Relaxed structures from a DFT study of an As dangling bond (backed by one Al, one Ga and one In) near the interface of Al2O3 on As-terminated In0.5Ga0.5As(001)

They can include metastable forms and reference structures, such as a clean host or a free molecule. Learned potentials proposed many of the starting structures, and made any amorphous part.

A reaction's end (Al58As56FGa24H3In24O81), relaxed in r2SCAN:
247
Lattice="11.849 0 0 0 11.7451 0 -0.5169 -0.4714 31.2563" pbc="T T T"
As 0.97 0.768 0.234
As 7.946 2.068 0.238
As 4.171 4.745 0.229
F 5.477 6.021 0.333
As 8.139 7.764 0.25
As 10.656 4.842 0.403
As 0.684 6.503 0.502
As 3.472 9.347 0.634
As 9.628 9.713 0.638
In 5.797 8.666 1.523
In 11.798 2.765 1.576
Ga 2.669 11.461 1.614
In 5.725 2.922 1.695
Ga 8.527 -0.005 1.754
Ga 2.631 5.739 1.941
Ga 9.006 5.954 1.85
In 11.701 8.611 1.897
As 4.114 1.292 3.03
As 10.084 1.386 3.114
As 7.387 4.427 3.104
As 4.195 7.207 3.209
As 7.248 10.152 3.196
As 1.426 4.112 3.307
As 1.4 10.138 3.312
As 10.14 7.283 3.518
Ga 8.686 2.833 4.575
In 5.67 11.646 4.646
Ga 2.855 2.717 4.688
In 5.721 5.715 4.702
Ga 2.8 8.642 4.693
In 11.589 11.621 4.677
In 11.722 5.642 4.786
Ga 8.653 8.755 4.765
As 1.425 1.291 6.137
As 7.326 1.359 6.082
As 4.174 4.199 6.173
As 10.021 4.224 6.162
As 1.453 7.182 6.181
As 7.292 7.228 6.168
As 4.132 10.147 6.154
As 10.041 10.178 6.208
Ga 8.672 -0.089 7.607
In 11.675 2.773 7.605
Ga 2.797 5.696 7.61
Ga 8.674 5.749 7.607
In 11.664 8.655 7.627
Ga 2.764 11.581 7.633
In 5.769 2.763 7.655
In 5.721 8.695 7.657
As 4.145 1.297 9.108
As 10.061 1.327 9.076
As 1.409 4.264 9.075
As 7.33 4.288 9.103
As 4.132 7.169 9.078
As 10.041 7.198 9.092
As 1.41 10.122 9.108
As 7.335 10.182 9.093
Ga 2.778 2.798 10.534
Ga 8.723 2.816 10.525
Ga 2.768 8.611 10.548
In 5.754 -0.139 10.616
In 11.653 -0.14 10.556
In 5.702 5.729 10.586
In 11.624 5.699 10.552
Ga 8.69 8.705 10.561
As 1.384 1.377 11.996
As 7.368 1.404 12.024
As 1.363 7.163 12.01
As 7.304 7.223 12.013
As 4.177 10.042 11.998
As 10.075 10.157 12.049
As 4.121 4.233 12.063
As 10.074 4.202 12.054
Ga 2.789 -0.163 13.307
Ga 8.657 5.708 13.407
Ga 8.76 -0.024 13.484
Ga 2.671 5.665 13.487
In -0.19 8.649 13.514
In -0.168 2.784 13.607
In 5.793 2.836 13.562
In 5.748 8.634 13.604
As 4.136 1.241 14.791
As 1.425 10.247 14.823
As 4.004 7.107 14.939
As 9.967 7.136 14.876
As 7.412 10.269 14.892
As 10.125 1.334 15.149
As 1.386 4.243 15.145
As 7.317 4.417 15.059
Ga 8.782 8.778 16.317
Ga 2.848 8.854 16.277
In 5.623 -0.207 16.371
Ga 2.781 2.517 16.412
Ga 8.697 2.925 16.466
In 11.524 5.782 16.486
In -0.092 -0.238 16.624
In 5.519 5.716 16.583
As 0.753 7.97 17.506
As 6.582 7.972 17.511
H 8.42 0.323 17.736
As 2.12 0.581 17.79
As 7.315 1.363 17.765
As 4.558 3.508 17.76
As 10.639 9.458 17.932
As 4.665 9.599 17.868
As 9.981 4.511 18.244
H 1.077 7.677 18.958
Al 3.004 3.965 19.436
O 9.608 -0.232 19.739
O 1.403 4.677 19.746
O 6.876 5.904 19.821
Al -0.171 3.761 19.858
Al 6.918 7.854 19.904
O -0.004 1.974 19.963
Al 8.631 5.717 19.97
Al 1.572 1.071 20.081
Al 7.466 1.756 20.19
O 6.941 9.628 20.181
O 4.523 0.372 20.31
O 8.772 7.493 20.397
Al 10.403 1.062 20.497
O 9.134 2.346 20.52
Al 8.334 10.68 20.513
O 3.819 5.176 20.554
Al 5.628 10.837 20.616
O 2.741 2.514 20.654
O 6.103 2.812 20.704
Al 4.501 1.986 20.751
O 7.129 0.179 20.95
Al 5.473 5.758 20.873
Al 2.128 5.855 21.035
O 5.454 7.527 21.082
O 1.142 -0.103 21.283
O 2.634 7.533 21.401
O 11.144 3.88 21.586
O 8.739 4.969 21.602
O 0.385 6.404 21.593
Al 9.849 8.254 21.653
O -0.303 8.908 21.837
O 9.13 9.88 21.876
Al 9.336 3.336 22.015
Al 4.143 8.331 22.004
O 4.736 10.049 22.007
O 10.499 0.75 22.277
O 6.238 5.144 22.403
Al 1.082 7.867 22.382
Al 0.656 10.415 22.367
O 4.416 2.669 22.492
Al 6.181 3.343 22.459
O 1.986 4.776 22.495
O 7.797 2.563 22.645
Al 0.185 5.003 22.624
Al 2.711 3.207 22.728
Al 7.924 5.912 22.919
O 9.294 7.171 22.983
O 1.939 9.41 23.027
Al 9.739 10.86 23.214
Al 11.412 1.854 23.335
O 1.24 2.429 23.299
Al 4.797 10.985 23.572
O 5.893 0.754 23.74
O 10.103 3.012 23.674
O 4.106 7.727 23.709
O 11.414 10.736 23.816
O 8.474 0.03 24.008
Al 7.475 1.488 24.012
O 3.535 0.522 24.109
O 1.235 7.309 24.081
O 7.096 7.077 24.219
O 6.115 3.159 24.31
O 11.445 5.181 24.312
Al 4.637 1.948 24.426
O 8.311 4.865 24.384
O 6.138 10.013 24.363
O 9.064 9.446 24.525
O 3.223 3.302 24.606
Al 8.818 7.724 24.619
Al 2.586 8.575 24.555
Al 5.4 7.193 24.775
O 3.771 9.974 24.843
Al 9.959 4.307 24.901
O -0.031 1.403 25.011
Al 7.719 10.452 24.955
Al 6.681 4.629 25.111
Al 1.528 2.393 25.202
O 5.12 5.487 25.258
Al 0.819 6.092 25.313
Al -0.129 -0.285 25.397
Al 3.024 -0.294 25.665
O 7.899 1.669 25.805
Al 3.606 4.62 25.791
O 2.478 5.902 25.929
O 1.359 10.742 25.932
O 9.582 6.963 25.951
Al 5.324 9.85 25.985
O 0.977 3.686 26.231
O 2.46 1.304 26.277
O 4.944 1.966 26.254
O 5.332 8.092 26.311
O 2.244 8.439 26.315
O 9.858 3.46 26.446
O 10.319 0.036 26.479
Al 9.531 1.666 26.596
O 7.115 10.255 26.59
Al 6.557 2.327 26.764
O 6.814 4.093 26.76
O 0.304 6.709 26.899
O 4.418 11.111 26.873
Al 10.591 7.545 27.243
O 11.153 9.245 27.262
Al 1.145 9.553 27.338
O 3.517 3.854 27.43
Al 3.508 2.034 27.527
Al 2.149 6.981 27.467
Al 1.099 3.652 27.968
Al 5.21 7.614 28.046
Al 10.63 10.818 27.987
O 3.836 6.521 28.24
Al 9.69 3.704 28.301
Al 7.698 10.009 28.253
O 9.381 1.927 28.367
O 6.901 2.016 28.428
Al 6.751 4.842 28.36
O 6.593 6.579 28.426
O 8.421 8.455 28.354
O 0.469 11.129 28.374
O 1.861 2.135 28.613
Al 4.754 11.21 28.64
O 11.353 4.096 28.681
O 1.686 5.281 28.695
O 1.777 8.44 28.656
O 9.054 11.108 28.718
O 8.462 4.905 28.766
O 10.35 6.747 28.833
O 4.705 9.154 28.777
O 4.455 1.332 28.896
Al 3.615 4.883 28.952
O 6.551 11.162 29.007
Al 8.446 6.856 29.097
Al 8.003 0.798 29.206
O 5.408 4.085 29.214
O 2.978 11.032 29.177
Al 1.562 0.458 29.343
Al -0.084 5.72 29.356
Al 3.062 9.269 29.584
Al 5.673 2.343 29.703
H 9.552 9.456 30.472

A reaction's end (Al58As56FGa24H5In24O81), relaxed in HSE06:
249
Lattice="11.849 0 0 0 11.7451 0 -0.5169 -0.4714 31.2563" pbc="T T T"
H 8.031 3.962 0.06
As 0.957 0.749 0.239
As 7.832 1.898 0.228
As 4.153 4.698 0.199
H 5.255 5.733 0.343
As 8.187 7.791 0.287
As 10.778 4.939 0.43
As 0.779 6.584 0.514
As 3.504 9.364 0.647
As 9.653 9.734 0.668
In 5.847 8.742 1.539
In 0.023 2.8 1.553
Ga 2.701 11.498 1.604
In 5.724 2.985 1.734
Ga 8.591 -0.015 1.835
Ga 2.692 5.739 1.925
Ga 9.088 6.016 1.887
In 11.752 8.662 1.904
As 4.141 1.325 3.044
As 10.138 1.44 3.116
As 7.45 4.446 3.12
As 4.253 7.222 3.187
As 7.271 10.179 3.243
As 1.458 4.148 3.313
As 1.451 10.177 3.32
As 10.212 7.344 3.552
Ga 8.729 2.862 4.6
In 5.693 -0.054 4.671
Ga 2.882 2.75 4.702
In 5.771 5.743 4.7
Ga 2.858 8.664 4.685
In 11.633 11.658 4.678
In 11.768 5.672 4.8
Ga 8.691 8.782 4.801
As 7.359 1.391 6.099
As 1.452 1.324 6.152
As 4.218 4.235 6.174
As 10.068 4.26 6.179
As 1.498 7.215 6.184
As 7.325 7.25 6.185
As 4.168 10.175 6.166
As 10.087 10.221 6.218
Ga 8.707 -0.058 7.623
In 11.708 2.804 7.622
Ga 2.837 5.726 7.618
Ga 8.712 5.776 7.626
In 11.704 8.685 7.628
Ga 2.794 11.61 7.645
In 5.799 2.798 7.664
In 5.755 8.724 7.666
As 4.18 1.328 9.115
As 10.096 1.359 9.091
As 1.44 4.295 9.084
As 7.357 4.316 9.116
As 4.17 7.201 9.089
As 10.083 7.232 9.1
As 1.435 10.151 9.119
As 7.364 10.208 9.103
Ga 2.806 2.826 10.546
Ga 8.747 2.842 10.54
In -0.171 -0.115 10.568
In 5.782 -0.113 10.62
In 11.654 5.727 10.559
In 5.729 5.755 10.597
Ga 2.795 8.639 10.559
Ga 8.722 8.731 10.572
As 1.403 1.405 12.004
As 7.386 1.426 12.036
As 1.384 7.191 12.02
As 7.326 7.25 12.021
As 4.209 10.07 12.005
As 10.103 4.234 12.061
As 4.15 4.261 12.074
As 10.104 10.184 12.063
Ga 2.812 -0.138 13.311
Ga 8.675 5.731 13.416
Ga 8.779 -0.002 13.498
Ga 2.692 5.691 13.497
In -0.168 8.67 13.525
In -0.151 2.808 13.613
In 5.812 2.857 13.571
In 5.771 8.658 13.61
As 4.152 1.266 14.8
As 1.446 10.267 14.827
As 4.028 7.138 14.948
As 9.989 7.159 14.886
As 7.422 10.288 14.904
As 7.327 4.439 15.065
As 10.144 1.36 15.156
As 1.394 4.271 15.15
Ga 8.799 8.8 16.323
Ga 2.861 8.876 16.29
In 5.633 -0.184 16.375
Ga 2.787 2.546 16.414
Ga 8.711 2.951 16.476
In 11.534 5.803 16.498
In -0.07 -0.214 16.611
In 5.524 5.731 16.585
As 0.755 7.997 17.5
As 6.587 7.985 17.512
H 8.432 0.342 17.731
As 2.14 0.592 17.786
As 7.323 1.378 17.759
As 4.576 3.518 17.759
As 10.661 9.491 17.922
As 4.696 9.616 17.869
As 9.99 4.513 18.243
H 1.083 7.71 18.951
Al 3.005 3.939 19.441
O 9.577 -0.246 19.735
O 1.403 4.647 19.745
O 6.871 5.892 19.823
Al -0.171 3.733 19.857
Al 6.907 7.835 19.909
O -0.019 1.945 19.959
Al 8.625 5.707 19.977
Al 1.558 1.041 20.082
Al 7.449 1.735 20.189
O 6.928 9.604 20.197
O 4.495 0.342 20.321
O 8.765 7.479 20.398
Al 10.383 1.039 20.494
O 9.117 2.327 20.516
Al 8.31 10.666 20.515
O 3.814 5.154 20.559
Al 5.601 10.806 20.605
O 2.737 2.49 20.666
O 6.083 2.784 20.709
Al 4.49 1.95 20.771
O 7.099 0.158 20.933
Al 5.467 5.737 20.872
Al 2.124 5.828 21.038
O 5.442 7.501 21.083
O 1.112 -0.138 21.274
O 2.625 7.508 21.4
O 11.134 3.857 21.576
O 8.73 4.95 21.603
O 0.384 6.374 21.585
Al 9.819 8.241 21.665
O -0.328 8.871 21.841
O 9.117 9.871 21.874
Al 9.321 3.312 22.007
Al 4.132 8.304 22.007
O 4.716 10.022 22.005
O 10.481 0.724 22.27
O 6.23 5.116 22.399
Al 1.068 7.838 22.376
Al 0.623 10.384 22.362
O 4.408 2.642 22.501
Al 6.169 3.317 22.462
O 1.978 4.748 22.491
O 7.781 2.536 22.643
Al 0.18 4.974 22.614
Al 2.7 3.179 22.716
Al 7.909 5.88 22.924
O 9.249 7.159 22.985
O 1.907 9.382 23.023
Al 9.712 10.844 23.22
Al 11.402 1.828 23.314
O 1.225 2.411 23.282
Al 4.775 10.961 23.57
O 10.093 2.983 23.653
O 4.089 7.702 23.711
O 5.874 0.73 23.755
O 11.386 10.713 23.814
O 8.451 0.018 24.018
Al 7.446 1.477 24.024
O 3.523 0.495 24.104
O 1.224 7.276 24.07
O 7.069 7.023 24.243
O 6.112 3.135 24.315
O 11.426 5.16 24.295
Al 4.618 1.925 24.431
O 8.305 4.835 24.382
O 6.107 9.985 24.358
Al 2.56 8.546 24.549
O 9.022 9.427 24.51
O 3.202 3.278 24.593
Al 8.785 7.704 24.626
Al 5.369 7.155 24.783
O 3.743 9.947 24.835
Al 9.952 4.268 24.875
Al 7.683 10.435 24.943
O -0.037 1.377 24.984
Al 6.668 4.617 25.113
Al 1.509 2.376 25.181
O 5.091 5.45 25.255
Al 0.805 6.061 25.302
Al -0.144 -0.3 25.389
Al 3.002 -0.318 25.653
O 7.858 1.643 25.823
Al 3.569 4.592 25.784
O 2.462 5.889 25.92
O 1.337 10.726 25.936
O 9.559 6.973 25.959
Al 5.296 9.816 25.978
O 0.948 3.675 26.198
O 2.437 1.284 26.252
O 4.914 1.975 26.259
O 5.312 8.059 26.315
O 2.21 8.424 26.305
O 9.85 3.417 26.413
O 10.311 0.03 26.474
Al 9.493 1.639 26.592
O 7.087 10.219 26.576
Al 6.524 2.336 26.775
O 6.805 4.093 26.763
O 0.29 6.691 26.878
O 4.397 11.089 26.854
Al 10.591 7.523 27.239
O 11.132 9.229 27.258
Al 1.122 9.537 27.337
O 3.41 3.829 27.416
Al 3.46 2.014 27.513
Al 2.123 6.969 27.456
Al 1.1 3.646 27.938
Al 10.606 10.8 27.975
Al 5.189 7.584 28.053
Al 9.682 3.699 28.245
O 3.804 6.504 28.231
Al 7.669 9.994 28.237
O 9.334 1.927 28.353
Al 6.74 4.812 28.392
O 8.38 8.444 28.377
O 0.438 11.104 28.38
O 6.86 2.036 28.452
O 6.559 6.551 28.487
O 1.818 2.102 28.587
O 1.764 8.427 28.649
Al 4.724 11.19 28.617
O 11.339 4.075 28.653
O 8.48 4.921 28.689
O 1.655 5.265 28.703
O 9.023 11.101 28.692
O 10.352 6.748 28.839
O 4.688 9.133 28.77
O 4.408 1.302 28.872
Al 3.575 4.864 28.939
O 6.524 11.159 28.969
O 5.314 4.053 29.112
Al 8.441 6.84 29.093
Al 7.957 0.786 29.176
O 2.952 11.007 29.161
Al 1.536 0.438 29.333
Al -0.117 5.682 29.384
Al 3.047 9.252 29.576
Al 5.584 2.34 29.684
H 9.528 9.526 30.498
F 7.158 4.345 31.003

A reaction's end (Al58As56FGa24H5In24O81), relaxed in HSE06:
249
Lattice="11.849 0 0 0 11.7451 0 -0.5169 -0.4714 31.2563" pbc="T T T"
As 0.953 0.763 0.233
As 7.969 2.075 0.235
As 4.197 4.616 0.224
As 8.136 7.767 0.284
As 10.665 4.828 0.4
As 0.69 6.477 0.499
F 5.673 5.605 0.586
As 3.494 9.38 0.643
As 9.636 9.693 0.658
In 11.811 2.763 1.581
In 5.814 8.754 1.606
Ga 2.648 11.467 1.618
In 5.753 2.802 1.733
Ga 8.567 0 1.758
Ga 2.664 5.702 1.909
Ga 9.003 5.924 1.854
In 11.71 8.58 1.897
As 4.103 1.247 3.07
As 10.111 1.385 3.129
As 7.39 4.374 3.107
As 4.215 7.193 3.183
As 7.294 10.187 3.24
As 1.436 4.112 3.305
As 1.396 10.117 3.309
As 10.147 7.258 3.517
Ga 8.699 2.821 4.594
Ga 2.854 2.713 4.702
In 5.735 5.696 4.682
Ga 2.81 8.62 4.681
In 5.675 11.632 4.689
In 11.6 11.602 4.683
In 11.733 5.631 4.789
Ga 8.677 8.734 4.785
As 1.424 1.279 6.145
As 7.333 1.353 6.103
As 4.187 4.199 6.172
As 10.04 4.216 6.173
As 1.457 7.173 6.183
As 7.292 7.209 6.166
As 4.135 10.12 6.165
As 10.057 10.169 6.223
Ga 8.678 -0.101 7.622
In 11.682 2.762 7.616
Ga 2.804 5.689 7.615
Ga 8.684 5.74 7.613
In 11.678 8.646 7.636
Ga 2.77 11.571 7.641
In 5.773 2.765 7.663
In 5.729 8.676 7.662
As 4.155 1.293 9.112
As 10.071 1.32 9.087
As 1.411 4.256 9.081
As 7.332 4.284 9.112
As 4.141 7.161 9.087
As 10.052 7.193 9.098
As 1.412 10.116 9.119
As 7.334 10.168 9.1
Ga 2.784 2.794 10.543
Ga 8.726 2.81 10.534
In 5.759 -0.145 10.617
In 11.658 -0.145 10.567
In 5.707 5.723 10.595
In 11.631 5.694 10.556
Ga 2.774 8.607 10.558
Ga 8.697 8.698 10.57
As 1.383 1.375 12.003
As 7.365 1.397 12.031
As 1.362 7.159 12.018
As 7.302 7.22 12.021
As 4.187 10.041 12.005
As 4.129 4.23 12.072
As 10.081 4.201 12.059
As 10.081 10.154 12.058
Ga 2.795 -0.163 13.312
Ga 8.657 5.704 13.412
Ga 8.761 -0.027 13.493
Ga 2.675 5.664 13.496
In -0.186 8.646 13.52
In -0.167 2.784 13.612
In 5.796 2.832 13.568
In 5.752 8.634 13.61
As 4.138 1.245 14.801
As 1.426 10.244 14.825
As 4.01 7.113 14.947
As 9.97 7.136 14.88
As 7.404 10.268 14.902
As 7.312 4.416 15.064
As 10.129 1.337 15.154
As 1.379 4.247 15.151
Ga 8.782 8.779 16.315
Ga 2.847 8.858 16.285
In 5.621 -0.202 16.377
Ga 2.775 2.525 16.416
Ga 8.699 2.931 16.475
In 11.521 5.788 16.49
In -0.084 -0.232 16.614
In 5.514 5.715 16.585
As 0.738 7.981 17.498
As 6.572 7.974 17.51
H 8.424 0.325 17.737
As 2.128 0.572 17.786
As 7.316 1.362 17.767
As 4.565 3.505 17.761
As 10.641 9.472 17.917
As 4.676 9.599 17.866
As 9.985 4.512 18.247
H 1.059 7.688 18.949
Al 3.008 3.957 19.443
O 9.6 -0.227 19.741
O 1.408 4.669 19.751
O 6.877 5.909 19.828
Al -0.167 3.755 19.864
Al 6.913 7.854 19.905
O -0.008 1.97 19.959
Al 8.63 5.722 19.975
Al 1.565 1.062 20.077
Al 7.464 1.75 20.193
O 6.94 9.627 20.184
O 4.521 0.364 20.314
O 8.77 7.496 20.397
Al 10.399 1.061 20.501
O 9.13 2.345 20.522
Al 8.329 10.682 20.511
O 3.821 5.173 20.557
Al 5.626 10.832 20.618
O 2.745 2.504 20.654
O 6.098 2.801 20.709
Al 4.5 1.974 20.759
O 7.123 0.174 20.947
Al 5.474 5.759 20.876
Al 2.132 5.847 21.039
O 5.449 7.525 21.084
O 1.119 -0.11 21.275
O 2.632 7.529 21.395
O 11.147 3.872 21.589
O 8.743 4.968 21.603
O 0.392 6.392 21.592
Al 9.832 8.259 21.658
O -0.316 8.896 21.832
O 9.128 9.887 21.874
Al 9.335 3.333 22.015
Al 4.137 8.332 22
O 4.734 10.047 22.009
O 10.496 0.751 22.278
O 6.241 5.136 22.401
Al 1.077 7.864 22.367
Al 0.634 10.409 22.358
O 4.415 2.667 22.494
Al 6.179 3.335 22.459
O 1.992 4.772 22.496
O 7.795 2.561 22.647
Al 0.193 4.992 22.625
Al 2.715 3.206 22.732
Al 7.923 5.902 22.919
O 9.267 7.178 22.982
O 1.927 9.411 23.008
Al 9.726 10.861 23.22
Al 11.416 1.856 23.324
O 1.24 2.439 23.295
Al 4.79 10.989 23.573
O 5.89 0.757 23.746
O 10.104 3.009 23.67
O 4.095 7.732 23.704
O 11.4 10.729 23.815
O 8.466 0.034 24.017
Al 7.467 1.493 24.018
O 3.537 0.523 24.111
O 1.218 7.322 24.067
O 7.082 7.051 24.232
O 6.117 3.16 24.309
O 11.44 5.181 24.309
Al 4.635 1.949 24.432
O 8.315 4.862 24.383
O 6.125 10.02 24.365
Al 2.572 8.582 24.538
O 9.038 9.446 24.514
O 3.221 3.298 24.604
Al 8.799 7.724 24.62
Al 5.381 7.187 24.771
O 3.759 9.976 24.837
Al 9.958 4.295 24.895
O -0.018 1.394 24.989
Al 7.704 10.456 24.953
Al 6.671 4.644 25.095
Al 1.53 2.387 25.198
O 5.098 5.483 25.247
Al 0.795 6.12 25.299
Al -0.131 -0.283 25.39
Al 3.021 -0.292 25.662
O 7.892 1.672 25.811
Al 3.583 4.621 25.791
O 2.445 5.894 25.901
O 1.354 10.747 25.933
O 9.579 6.993 25.952
Al 5.314 9.848 25.981
O 0.975 3.662 26.236
O 2.462 1.302 26.275
O 4.942 1.978 26.254
O 5.325 8.093 26.298
O 2.217 8.441 26.29
O 9.854 3.458 26.444
O 10.331 0.056 26.482
Al 9.519 1.673 26.603
O 7.107 10.244 26.587
O 6.812 4.111 26.745
Al 6.551 2.347 26.76
O 0.296 6.718 26.899
O 4.416 11.114 26.863
Al 10.582 7.558 27.25
O 11.148 9.256 27.266
Al 1.138 9.557 27.332
O 3.499 3.852 27.428
Al 2.145 6.99 27.432
Al 3.502 2.037 27.523
Al 1.108 3.65 27.967
Al 5.194 7.611 28.028
Al 10.632 10.831 27.986
O 3.823 6.503 28.138
Al 7.697 10.014 28.248
Al 9.689 3.713 28.301
Al 6.754 4.857 28.343
O 9.371 1.938 28.368
O 6.895 2.038 28.427
O 6.588 6.592 28.418
O 8.423 8.466 28.375
O 0.471 11.127 28.379
O 1.862 2.131 28.616
O 1.796 8.45 28.639
Al 4.756 11.224 28.625
O 11.354 4.099 28.671
O 1.689 5.274 28.706
O 9.049 11.118 28.704
O 8.46 4.918 28.76
O 10.349 6.752 28.835
O 4.7 9.155 28.758
O 4.459 1.34 28.886
Al 3.613 4.897 28.938
O 6.55 11.173 28.994
Al 8.443 6.866 29.109
Al 7.989 0.804 29.195
O 5.409 4.109 29.197
O 2.986 11.047 29.175
Al 1.562 0.461 29.345
Al -0.082 5.72 29.346
Al 3.067 9.291 29.575
Al 5.66 2.365 29.698
H 5.001 6.714 30.478
H 4.336 7.062 30.471
H 9.532 9.454 30.488

A reaction's end (Al58As56FGa24H3In24O81), relaxed in HSE06:
247
Lattice="11.849 0 0 0 11.7451 0 -0.5169 -0.4714 31.2563" pbc="T T T"
As 0.961 0.765 0.233
As 7.955 2.076 0.234
As 4.19 4.749 0.224
F 5.485 6.014 0.329
As 8.141 7.775 0.264
As 10.673 4.851 0.395
As 0.683 6.512 0.496
As 3.465 9.343 0.64
As 9.627 9.711 0.645
In 5.801 8.698 1.525
In 11.812 2.775 1.568
Ga 2.674 11.471 1.606
In 5.733 2.922 1.694
Ga 8.538 0.003 1.753
Ga 9.014 5.955 1.846
Ga 2.638 5.754 1.927
In 11.706 8.619 1.889
As 4.122 1.301 3.027
As 10.097 1.399 3.107
As 7.391 4.427 3.098
As 4.207 7.221 3.197
As 7.252 10.169 3.195
As 1.428 4.129 3.297
As 1.402 10.146 3.304
As 10.151 7.29 3.509
Ga 8.694 2.841 4.573
In 5.675 11.657 4.646
Ga 2.857 2.731 4.682
In 5.727 5.726 4.691
Ga 2.805 8.65 4.685
In 11.595 11.629 4.669
In 11.728 5.654 4.781
Ga 8.659 8.762 4.76
As 1.424 1.302 6.131
As 7.328 1.369 6.08
As 4.183 4.213 6.165
As 10.032 4.236 6.159
As 1.453 7.194 6.177
As 7.293 7.236 6.162
As 4.138 10.157 6.15
As 10.05 10.189 6.202
Ga 8.677 -0.079 7.604
In 5.772 2.777 7.649
In 11.68 2.784 7.602
Ga 2.801 5.708 7.607
Ga 8.68 5.759 7.605
In 11.669 8.667 7.623
Ga 2.768 11.594 7.631
In 5.726 8.705 7.65
As 4.153 1.312 9.105
As 10.07 1.339 9.074
As 1.408 4.275 9.073
As 7.329 4.299 9.101
As 4.141 7.183 9.075
As 10.05 7.211 9.09
As 1.408 10.135 9.106
As 7.335 10.19 9.09
Ga 2.781 2.811 10.535
Ga 8.725 2.826 10.524
In 11.629 5.712 10.549
Ga 2.771 8.625 10.547
In 5.758 -0.127 10.609
In 11.656 -0.128 10.556
In 5.705 5.741 10.584
Ga 8.694 8.715 10.561
As 1.382 1.39 11.996
As 7.365 1.413 12.025
As 1.363 7.176 12.011
As 7.301 7.235 12.013
As 4.186 10.057 11.996
As 4.129 4.247 12.064
As 10.081 4.217 12.051
As 10.081 10.169 12.05
Ga 2.794 -0.148 13.306
Ga 8.656 5.718 13.406
Ga 8.76 -0.014 13.487
Ga 2.675 5.679 13.49
In -0.187 8.66 13.515
In -0.167 2.799 13.605
In 5.795 2.846 13.562
In 5.75 8.647 13.603
As 4.139 1.257 14.798
As 1.429 10.255 14.821
As 4.011 7.125 14.943
As 9.972 7.146 14.876
As 7.404 10.278 14.897
As 10.13 1.348 15.148
As 1.38 4.259 15.146
As 7.313 4.427 15.06
Ga 8.782 8.789 16.312
Ga 2.849 8.869 16.284
In 5.621 -0.193 16.373
Ga 2.776 2.537 16.415
Ga 8.7 2.938 16.471
In 11.522 5.796 16.489
In -0.081 -0.221 16.608
In 5.514 5.725 16.581
As 0.74 7.99 17.496
As 6.575 7.98 17.511
H 8.428 0.332 17.733
As 2.13 0.582 17.785
As 7.319 1.367 17.764
As 4.568 3.513 17.759
As 10.643 9.482 17.911
As 4.68 9.608 17.867
As 9.99 4.511 18.247
H 1.059 7.698 18.948
Al 3.01 3.951 19.445
O 9.596 -0.233 19.744
O 1.41 4.662 19.756
O 6.879 5.903 19.828
Al -0.165 3.748 19.867
Al 6.915 7.847 19.907
O -0.007 1.961 19.965
Al 8.633 5.715 19.978
Al 1.566 1.052 20.082
Al 7.465 1.743 20.191
O 6.94 9.618 20.192
O 4.516 0.354 20.319
O 8.774 7.489 20.399
Al 10.398 1.054 20.503
O 9.131 2.339 20.524
Al 8.328 10.675 20.517
O 3.823 5.165 20.561
Al 5.622 10.823 20.618
O 2.747 2.499 20.664
O 6.099 2.793 20.711
Al 4.502 1.964 20.764
O 7.12 0.168 20.945
Al 5.476 5.75 20.877
Al 2.134 5.839 21.046
O 5.451 7.516 21.087
O 1.123 -0.124 21.278
O 2.635 7.519 21.406
O 11.148 3.867 21.592
O 8.743 4.961 21.605
O 0.395 6.383 21.602
Al 9.834 8.25 21.663
O -0.313 8.884 21.845
O 9.131 9.879 21.877
Al 9.337 3.326 22.018
Al 4.141 8.32 22.009
O 4.733 10.037 22.014
O 10.496 0.744 22.281
O 6.242 5.128 22.403
Al 1.081 7.851 22.384
Al 0.639 10.398 22.365
O 4.419 2.653 22.499
Al 6.182 3.327 22.462
O 1.994 4.76 22.5
O 7.797 2.552 22.649
Al 0.196 4.983 22.632
Al 2.715 3.191 22.725
Al 7.923 5.892 22.923
O 9.266 7.169 22.985
O 1.925 9.397 23.025
Al 9.729 10.852 23.223
Al 11.417 1.848 23.329
O 1.242 2.425 23.296
Al 4.793 10.976 23.579
O 10.107 3.002 23.672
O 4.101 7.722 23.714
O 5.893 0.744 23.751
O 11.403 10.726 23.818
O 8.466 0.021 24.017
Al 7.471 1.482 24.018
O 3.539 0.51 24.115
O 1.235 7.297 24.082
O 7.084 7.041 24.242
O 6.119 3.151 24.314
O -0.401 5.17 24.318
Al 4.637 1.938 24.432
O 8.317 4.853 24.386
O 6.125 10.003 24.37
O 9.04 9.435 24.519
O 3.222 3.289 24.605
Al 8.801 7.713 24.624
Al 2.577 8.567 24.553
Al 5.385 7.178 24.783
O 3.762 9.965 24.845
Al 9.962 4.289 24.898
O -0.017 1.391 24.997
Al 7.704 10.444 24.955
Al 6.675 4.634 25.102
Al 1.535 2.382 25.198
O 5.103 5.473 25.255
Al 0.814 6.093 25.318
Al -0.127 -0.288 25.394
Al 3.023 -0.302 25.667
O 7.897 1.665 25.807
Al 3.589 4.606 25.793
O 2.47 5.894 25.936
O 1.356 10.737 25.935
O 9.582 6.977 25.952
Al 5.314 9.837 25.989
O 0.987 3.669 26.231
O 2.463 1.295 26.276
O 4.942 1.967 26.255
O 5.321 8.08 26.316
O 2.226 8.431 26.308
O 9.858 3.45 26.446
O 10.331 0.047 26.483
Al 9.521 1.664 26.604
O 7.105 10.239 26.59
Al 6.554 2.337 26.754
O 6.812 4.1 26.752
O 0.301 6.705 26.908
O 4.415 11.101 26.872
Al 10.587 7.545 27.248
O 11.149 9.245 27.268
Al 1.139 9.548 27.338
O 3.509 3.845 27.432
Al 3.505 2.027 27.526
Al 2.147 6.982 27.464
Al 1.105 3.643 27.966
Al 10.633 10.82 27.986
Al 5.202 7.606 28.051
O 3.828 6.515 28.244
Al 9.687 3.703 28.302
Al 7.695 10.006 28.251
O 9.375 1.928 28.37
O 6.899 2.013 28.416
Al 6.749 4.841 28.356
O 6.586 6.576 28.434
O 8.414 8.455 28.368
O 0.471 11.118 28.378
O 1.862 2.124 28.612
O 1.785 8.441 28.649
Al 4.755 11.206 28.636
O 11.352 4.089 28.671
O 1.684 5.265 28.702
O 9.051 11.108 28.705
O 8.457 4.904 28.763
O 10.343 6.742 28.832
O 4.706 9.148 28.779
O 4.456 1.326 28.892
Al 3.607 4.875 28.949
O 6.55 11.161 29.003
Al 8.44 6.856 29.103
Al 7.996 0.795 29.198
O 5.408 4.078 29.205
O 2.985 11.029 29.183
Al 1.564 0.451 29.344
Al -0.09 5.711 29.348
Al 3.063 9.268 29.584
Al 5.675 2.338 29.689
H 9.533 9.462 30.475
